Relaxed structures from a DFT study of one Mo atom on free-standing pristine monolayer 1T-PtS2

They can include metastable forms and reference structures, such as a clean host or a free molecule. Learned potentials proposed many of the starting structures, and made any amorphous part.

A slab (MoPt16S32, net moment 4 μB), relaxed in r2SCAN+rVV10:
49
Lattice="14.0943 0 0 -7.0471 12.206 0 0 0 16" pbc="T T F"
S 4.45 2.571 5.946
S 7.879 2.571 5.946
S 6.164 5.541 5.946
S -0.883 5.596 6.032
S 2.629 5.602 6.012
S 9.7 5.603 6.012
S -2.644 8.647 6.033
S 0.878 8.647 6.032
S -0.883 11.685 6.012
S 0.842 2.524 6.063
S 11.486 2.524 6.062
S 4.401 8.689 6.062
S 7.927 8.689 6.063
S -4.442 11.677 6.063
S 2.676 11.677 6.062
S 6.164 11.699 6.126
Pt 6.164 1.534 7.225
Pt 4.409 4.575 7.225
Pt 7.92 4.575 7.225
Pt 2.653 1.534 7.253
Pt 9.676 1.534 7.253
Pt -2.646 4.58 7.278
Pt 0.88 4.58 7.278
Pt -4.406 7.628 7.278
Pt -0.883 7.63 7.28
Pt 2.64 7.628 7.278
Pt 6.164 7.616 7.253
Pt -2.643 10.681 7.279
Pt 0.877 10.681 7.278
Pt -0.883 1.535 7.363
Pt -6.161 10.677 7.364
Pt 4.396 10.677 7.363
S 4.416 0.529 8.495
S 7.912 0.529 8.495
S 2.665 3.563 8.495
S 6.164 3.561 8.469
S 9.664 3.563 8.495
S -2.65 6.61 8.523
S 0.884 6.61 8.523
S 4.412 6.591 8.495
S 7.916 6.591 8.495
S -0.883 9.67 8.523
S -0.883 3.592 8.559
S -4.38 9.649 8.559
S 2.614 9.649 8.558
S 0.873 0.506 8.679
S 11.454 0.507 8.679
S 6.164 9.67 8.679
Mo 6.164 11.699 10.054

A slab (MoPt16S32, net moment 4 μB), relaxed in r2SCAN+rVV10:
49
Lattice="14.0943 0 0 -7.0471 12.206 0 0 0 16" pbc="T T F"
S 4.413 2.542 5.98
S 7.915 2.542 5.98
S 0.903 2.558 5.986
S 11.425 2.558 5.986
S -0.883 5.581 6.024
S 2.644 5.606 5.98
S 6.164 5.596 5.964
S 9.684 5.606 5.98
S 4.395 8.639 5.98
S 7.933 8.639 5.98
S -2.639 8.65 6.008
S 0.873 8.65 6.008
S -4.419 11.706 6.024
S -0.883 11.692 6.008
S 2.653 11.706 6.024
S 6.164 11.671 5.986
Pt -0.883 1.527 7.169
Pt 6.164 1.53 7.239
Pt 4.399 4.577 7.223
Pt 7.929 4.577 7.223
Pt 2.643 7.628 7.238
Pt 6.164 7.633 7.223
Pt 9.685 7.628 7.239
Pt 2.655 1.548 7.257
Pt 9.674 1.548 7.256
Pt 0.904 4.58 7.257
Pt 11.424 4.58 7.257
Pt -0.883 7.628 7.26
Pt -2.647 10.683 7.26
Pt 0.881 10.683 7.26
Pt 4.413 10.659 7.257
Pt 7.915 10.659 7.257
S 4.41 0.519 8.503
S 7.918 0.519 8.503
S 2.66 3.572 8.506
S 6.164 3.571 8.471
S 9.669 3.572 8.506
S -2.656 6.615 8.503
S 0.891 6.615 8.503
S 4.411 6.608 8.471
S 7.918 6.608 8.471
S 6.164 9.642 8.506
S -4.41 9.653 8.503
S -0.883 9.664 8.505
S 2.644 9.653 8.503
S 0.862 0.519 8.551
S 11.466 0.519 8.551
S -0.883 3.542 8.551
Mo 13.212 1.526 10.036

A slab (MoPt16S32, net moment 4 μB), relaxed in r2SCAN+rVV10:
49
Lattice="14.0943 0 0 -7.0471 12.206 0 0 0 16" pbc="T T F"
S 7.937 2.592 5.946
S 11.367 2.591 5.946
S 9.652 5.564 5.946
S -0.907 5.623 6.012
S 2.605 5.617 6.032
S 6.116 5.623 6.011
S 0.844 8.667 6.032
S 4.365 8.667 6.032
S 2.605 11.706 6.012
S 0.879 2.545 6.062
S 4.33 2.545 6.062
S -2.68 8.71 6.062
S 7.889 8.709 6.062
S -4.442 11.719 6.126
S -0.954 11.698 6.062
S 6.164 11.698 6.063
Pt 9.652 1.555 7.225
Pt 7.896 4.596 7.225
Pt 11.407 4.596 7.225
Pt 6.14 1.555 7.254
Pt 13.163 1.555 7.253
Pt 0.842 4.601 7.278
Pt 4.368 4.601 7.278
Pt -0.918 7.649 7.278
Pt 6.127 7.649 7.278
Pt 9.652 7.637 7.253
Pt 2.605 7.651 7.28
Pt 0.845 10.702 7.278
Pt 4.365 10.702 7.278
Pt 2.605 1.556 7.363
Pt -2.674 10.698 7.363
Pt 7.883 10.698 7.363
S 11.4 0.55 8.495
S 7.903 0.55 8.495
S -0.942 3.584 8.495
S 6.152 3.584 8.495
S 9.652 3.582 8.469
S -2.691 6.612 8.495
S 0.838 6.631 8.523
S 4.371 6.631 8.523
S 7.9 6.612 8.495
S 2.605 9.69 8.523
S 2.605 3.613 8.558
S -0.892 9.669 8.558
S 6.101 9.669 8.558
S 0.847 0.527 8.678
S 4.362 0.527 8.679
S -4.443 9.69 8.678
Mo -4.443 11.719 10.054

A slab (MoPt16S32), relaxed in r2SCAN+rVV10:
49
Lattice="14.0943 0 0 -7.0471 12.206 0 0 0 16" pbc="T T F"
Pt 7.46 10.409 6.326
S 8.02 8.23 6.536
S 5.854 11.988 6.541
S 4.438 8.667 6.803
S 4.365 2.514 6.948
S 7.917 2.538 6.883
S 11.45 2.604 6.897
S 2.654 5.598 6.908
S 6.161 5.56 6.866
S 9.741 5.562 6.894
S 0.888 8.658 6.907
S -4.496 11.648 6.93
S -0.925 11.682 6.946
S 2.609 11.713 6.867
S 0.912 2.558 6.957
S -0.858 5.609 6.952
S -2.616 8.668 6.952
Pt 6.217 7.632 8.036
Pt 4.431 10.725 8.037
Pt 9.691 1.541 8.123
Pt -0.878 1.555 8.141
Pt 7.94 4.572 8.122
Pt -4.38 7.619 8.135
Pt 2.682 7.654 8.116
Pt 2.636 1.533 8.247
Pt 6.162 1.525 8.166
Pt -2.62 4.593 8.195
Pt 0.907 4.597 8.19
Pt 4.418 4.582 8.151
Pt -0.853 7.645 8.188
Pt -2.641 10.674 8.242
Pt 0.89 10.693 8.151
Mo -5.859 10.876 8.726
S 11.456 0.509 9.34
S 7.93 6.618 9.337
S 6.23 9.702 9.261
S 7.945 0.525 9.389
S 6.188 3.57 9.389
S 9.689 3.562 9.396
S -2.62 6.63 9.449
S 0.936 6.646 9.416
S 4.461 6.666 9.351
S -0.827 9.669 9.447
S 2.716 9.687 9.351
S 4.415 0.515 9.474
S -0.856 3.576 9.451
S 2.674 3.609 9.451
S 0.857 0.705 9.674
S -4.261 9.555 9.656

A slab (MoPt16S32, net moment 2 μB), relaxed in r2SCAN+rVV10:
49
Lattice="14.0943 0 0 -7.0471 12.206 0 0 0 16" pbc="T T F"
S 5.533 12.063 6.237
S 7.432 8.979 6.429
S -4.941 11.96 6.429
S 0.814 2.643 6.789
S 11.317 2.682 6.833
S 4.284 8.654 6.789
S 2.455 11.745 6.833
S 4.377 2.529 6.864
S 7.843 2.592 6.908
S 2.616 5.61 6.948
S 6.165 5.625 6.864
S 9.735 5.684 7.047
S -0.936 11.614 7.047
S -0.862 5.624 7.061
S 0.865 8.615 7.061
S -2.498 8.562 7.201
Pt -4.778 9.879 7.45
Mo 7.114 11.15 7.515
Pt 13.112 1.558 7.946
Pt 4.326 10.752 7.946
Pt 2.559 1.508 8.013
Pt 6.14 7.71 8.013
Pt 9.598 1.579 8.106
Pt 4.41 4.574 8.117
Pt 6.102 1.523 8.166
Pt 0.907 4.548 8.212
Pt -2.64 4.571 8.245
Pt 7.898 4.635 8.166
Pt 2.681 7.621 8.212
Pt 0.888 10.681 8.245
Pt -0.771 7.566 8.442
Pt -4.219 7.554 8.48
Pt -2.485 10.557 8.479
S 0.757 0.498 9.204
S 6.113 9.776 9.204
S 11.395 0.541 9.257
S 4.28 0.514 9.361
S 7.892 0.554 9.42
S -0.855 3.433 9.396
S 2.688 3.487 9.376
S 6.138 3.577 9.377
S 9.633 3.568 9.42
S 4.49 6.609 9.376
S 7.861 6.716 9.361
S 2.766 9.704 9.396
S 1.051 6.514 9.573
S -2.444 6.406 9.726
S -0.604 9.593 9.726
S -4.157 9.521 9.763

A slab (MoPt16S32), relaxed in r2SCAN+rVV10:
49
Lattice="14.0943 0 0 -7.0471 12.206 0 0 0 16" pbc="T T F"
Pt -5.615 10.405 6.241
S -4.044 11.981 6.433
S 7.823 8.251 6.536
S 7.944 2.544 6.833
S 0.846 2.565 6.837
S 4.428 2.614 6.811
S -0.904 5.602 6.848
S 9.685 5.569 6.828
S -2.68 8.66 6.765
S -0.836 11.705 6.81
S 11.458 2.541 6.873
S 2.621 5.613 6.888
S 6.121 5.599 6.865
S 0.877 8.653 6.865
S 4.377 8.668 6.937
S 2.707 11.669 6.918
S 6.197 11.672 6.866
Pt 2.643 1.547 8.007
Pt 9.64 7.633 8.008
Pt -2.664 10.727 7.976
Pt -0.881 1.541 8.124
Pt 6.167 1.54 8.058
Pt 9.695 1.527 8.116
Pt 0.851 4.588 8.108
Pt 4.375 4.581 8.131
Pt 7.913 4.578 8.083
Pt 11.432 4.587 8.1
Pt -0.921 7.649 8.07
Pt 6.128 7.62 8.144
Pt 0.874 10.689 8.107
Pt 2.61 7.636 8.15
Pt 4.417 10.677 8.227
Mo 7.46 10.598 8.564
S 4.384 0.519 9.25
S -4.471 9.714 9.222
S 7.906 0.523 9.341
S 6.156 3.553 9.339
S 9.666 3.567 9.338
S 7.932 6.61 9.324
S -2.694 6.664 9.309
S -0.95 9.685 9.306
S 0.892 0.52 9.378
S 11.458 0.539 9.412
S 2.6 3.537 9.357
S -0.9 3.582 9.365
S 0.823 6.626 9.361
S 4.366 6.599 9.411
S 2.573 9.662 9.422
S 5.905 9.454 9.759

A slab (MoPt16S32), relaxed in r2SCAN+rVV10:
49
Lattice="14.0943 0 0 -7.0471 12.206 0 0 0 16" pbc="T T F"
S 7.994 8.45 6.168
S -4.31 11.754 6.236
S 6.027 11.856 6.169
S 4.396 2.544 6.334
S 7.918 2.54 6.313
S 11.446 2.557 6.315
S -0.872 5.602 6.348
S 2.647 5.596 6.341
S 6.157 5.556 6.305
S 9.697 5.586 6.315
S 0.882 8.653 6.341
S 4.424 8.66 6.288
S -0.886 11.694 6.334
S 2.602 11.712 6.305
S 0.893 2.548 6.354
S -2.634 8.657 6.354
Pt 7.86 10.644 7.002
Pt 6.208 7.615 7.518
Pt 4.411 10.727 7.518
Pt -0.882 1.541 7.578
Pt 2.646 1.517 7.594
Pt 6.166 1.528 7.569
Pt 9.676 1.536 7.553
Pt -2.641 4.581 7.579
Pt 0.889 4.587 7.598
Pt 4.403 4.574 7.586
Pt 7.928 4.564 7.553
Pt -4.394 7.624 7.577
Pt -0.871 7.635 7.598
Pt 2.663 7.643 7.567
Pt -2.651 10.692 7.594
Pt 0.875 10.684 7.586
S 6.333 9.762 8.628
S 4.401 0.509 8.834
S 7.927 0.52 8.821
S 11.447 0.514 8.801
S 6.174 3.557 8.821
S 9.686 3.561 8.813
S 0.906 6.629 8.835
S 4.432 6.636 8.809
S 7.928 6.609 8.801
S 2.676 9.678 8.81
S -0.876 3.575 8.851
S 2.648 3.572 8.856
S -2.63 6.612 8.851
S -0.87 9.666 8.856
S 0.859 0.6 9.004
S -4.338 9.602 9.004
Mo -6.118 10.71 9.832

A slab (MoPt16S32), relaxed in r2SCAN+rVV10:
49
Lattice="14.0943 0 0 -7.0471 12.206 0 0 0 16" pbc="T T F"
Pt -3.88 10.508 6.253
S 1.926 0.103 6.36
S 7.861 8.476 6.946
S 4.372 2.573 7.043
S -2.762 8.565 7.009
S 5.976 11.736 6.968
S 7.864 2.524 7.104
S 11.368 2.573 7.096
S 0.765 2.686 7.072
S 6.097 5.574 7.106
S 9.633 5.554 7.103
S 4.335 8.631 7.116
S -0.885 11.633 7.124
S 2.57 11.687 7.126
S -0.92 5.639 7.168
S 2.582 5.611 7.154
S 0.853 8.657 7.181
Mo -6.047 10.718 7.913
Pt 2.554 1.573 8.198
Pt 6.092 1.5 8.325
Pt 13.143 1.539 8.289
Pt 7.863 4.556 8.349
Pt 6.122 7.622 8.321
Pt 9.613 7.586 8.321
Pt 4.367 10.687 8.325
Pt 9.631 1.527 8.355
Pt 0.823 4.609 8.42
Pt 4.354 4.571 8.362
Pt 11.396 4.585 8.372
Pt 2.611 7.631 8.416
Pt -0.896 7.661 8.437
Pt -2.573 10.559 8.421
Pt 0.866 10.677 8.431
S 4.269 0.454 9.447
S 0.844 0.505 9.462
S -4.483 9.653 9.534
S 6.232 9.729 9.464
S 7.864 0.527 9.622
S 11.421 0.509 9.565
S -0.944 3.544 9.619
S 2.61 3.515 9.614
S 6.101 3.524 9.584
S 9.633 3.558 9.603
S -2.709 6.627 9.63
S 4.377 6.609 9.635
S 7.865 6.601 9.582
S 0.821 6.647 9.677
S -0.858 9.673 9.747
S 2.649 9.663 9.672

A slab (MoPt16S32, net moment 2 μB), relaxed in r2SCAN+rVV10:
49
Lattice="14.0943 0 0 -7.0471 12.206 0 0 0 16" pbc="T T F"
S -4.151 11.848 6.239
S 4.612 2.757 6.274
S -0.595 11.777 6.274
S 8.107 2.65 6.427
S 0.822 2.448 6.639
S 11.546 2.555 6.623
S -0.901 5.587 6.622
S 2.594 5.596 6.579
S 6.201 5.73 6.604
S 9.744 5.677 6.623
S -2.758 8.649 6.639
S 0.854 8.61 6.579
S 2.774 11.666 6.603
S 4.357 8.623 6.742
S 7.813 8.666 6.795
S 6.122 11.594 6.795
Pt 2.836 1.61 7.521
Pt -2.477 10.813 7.521
Pt 6.284 1.598 7.558
Pt 9.737 1.543 7.788
Pt 0.86 4.529 7.834
Pt 4.416 4.593 7.755
Pt 7.963 4.616 7.788
Pt -0.936 7.641 7.834
Pt 0.897 10.689 7.755
Pt -2.628 4.59 7.882
Pt 2.56 7.585 7.893
Pt 13.195 1.454 7.986
Pt 9.615 7.656 7.986
Pt 6.074 7.606 8.053
Pt 4.335 10.618 8.053
Mo 7.124 10.221 8.484
Pt -4.768 11.492 8.553
S 4.558 0.601 8.8
S 7.921 0.549 8.939
S 6.194 3.54 8.939
S 2.696 3.48 8.953
S -0.927 9.756 8.953
S -0.873 3.539 9.136
S 9.672 3.554 9.051
S -2.661 6.635 9.136
S 0.805 6.572 9.091
S 11.34 0.51 9.211
S 4.279 6.482 9.166
S 7.869 6.521 9.211
S 2.464 9.626 9.166
S 0.394 0.186 9.571
S -4.931 9.409 9.571
S 5.543 9.307 9.761
